Relaxed structures: Fm-3m BaS(100) on F-43m ScAuSn(100)

2 cells of BaS(100) on 2 of ScAuSn(100), with [010] along [001]; the film is strained by +1.0% and +1.0% in the plane and −0.1% along its normal. The learned potential PET-MAD placed the film on the substrate, for up to three pairs of terminations. DFT then relaxed up to 6 Å on each side of the interface, with the rest of the substrate held and the rest of the film rigid, and the same atoms of each slab alone.

The interface (14 Au, 12 Ba, 12 S, 14 Sc and 14 Sn atoms), relaxed in r2SCAN+rVV10:
66
Lattice="4.5607 4.5607 0 -4.5607 4.5607 0 0 0 53.76" pbc="T T F"
Au -0.004 2.28 7.114
Sn -2.1 6.84 8.14
Sn 2.099 6.841 8.144
Sc 0.003 4.72 8.369
Sc 0.002 8.961 8.364
Au -2.282 4.561 9.896
Au 2.282 4.559 9.898
Sc -2.28 2.28 11.481
Sn 0.001 4.565 11.513
Sc -2.279 6.84 11.482
Sn 0.001 9.117 11.512
Au 0 2.28 13.098
Au 0 6.841 13.098
Sc 0 0 14.711
Sn -2.28 2.28 14.711
Sn 2.28 2.28 14.711
Sc 0 4.561 14.711
Au -2.28 4.561 16.323
Au 2.28 4.561 16.323
Sn 0 0 17.936
Sc -2.28 2.28 17.936
Sc 2.28 2.28 17.936
Sn 0 4.561 17.936
Au 0 2.28 19.548
Au 0 6.841 19.548
Sc 0 0 21.16
Sn -2.28 2.28 21.16
Sn 2.28 2.28 21.16
Sc 0 4.561 21.16
Au -2.28 4.561 22.773
Au 2.28 4.561 22.773
Sc -2.281 2.281 24.363
Sc 2.279 2.28 24.362
Sn -4.558 4.562 24.393
Sn -0.004 4.562 24.393
Au -0.001 2.281 25.964
Au -0.001 6.842 25.964
Sn 2.278 2.431 27.486
Sn 2.279 6.692 27.487
Sc 0.223 4.562 27.774
Sc 4.333 4.562 27.774
Au -2.282 4.562 28.719
S -4.543 4.563 30.582
S -0.022 4.563 30.584
Ba 2.278 2.393 30.872
Ba 2.279 6.733 30.873
S 2.283 2.292 33.985
Ba -4.543 4.562 33.961
Ba -0.013 4.562 33.961
S 2.283 6.832 33.985
Ba -2.277 2.281 37.141
S -4.557 4.562 37.141
S 0.004 4.562 37.141
Ba -2.277 6.842 37.141
S -2.277 2.281 40.331
Ba -4.557 4.562 40.331
Ba 0.004 4.562 40.331
S -2.277 6.842 40.331
S 0.004 0.006 43.537
Ba -2.273 2.286 43.53
S 0.004 4.567 43.537
Ba -2.273 6.846 43.53
S -2.275 2.283 46.653
Ba -4.554 4.562 46.653
Ba 0.007 4.562 46.653
S -2.275 6.844 46.653

The strained slab of Fm-3m BaS(100) alone (12 Ba and 12 S atoms), relaxed in r2SCAN+rVV10:
24
Lattice="4.5607 4.5607 0 -4.5607 4.5607 0 0 0 30.24" pbc="T T F"
Ba -2.268 2.278 7.2
S -4.551 4.563 7.202
S 0.011 4.562 7.2
Ba -2.268 6.842 7.199
S -2.274 2.287 10.32
Ba -4.553 4.562 10.324
Ba 0.009 4.562 10.325
S -2.273 6.844 10.319
Ba -2.273 2.28 13.529
S -4.553 4.56 13.529
S 0.008 4.56 13.529
Ba -2.273 6.84 13.529
S -2.273 2.28 16.72
Ba -4.553 4.56 16.72
Ba 0.008 4.56 16.72
S -2.273 6.84 16.72
Ba -2.269 2.284 19.918
S -4.553 4.566 19.925
S 0.008 4.566 19.925
Ba -2.269 6.845 19.918
S -2.271 2.281 23.041
Ba -4.55 4.56 23.041
Ba 0.011 4.56 23.041
S -2.271 6.842 23.041
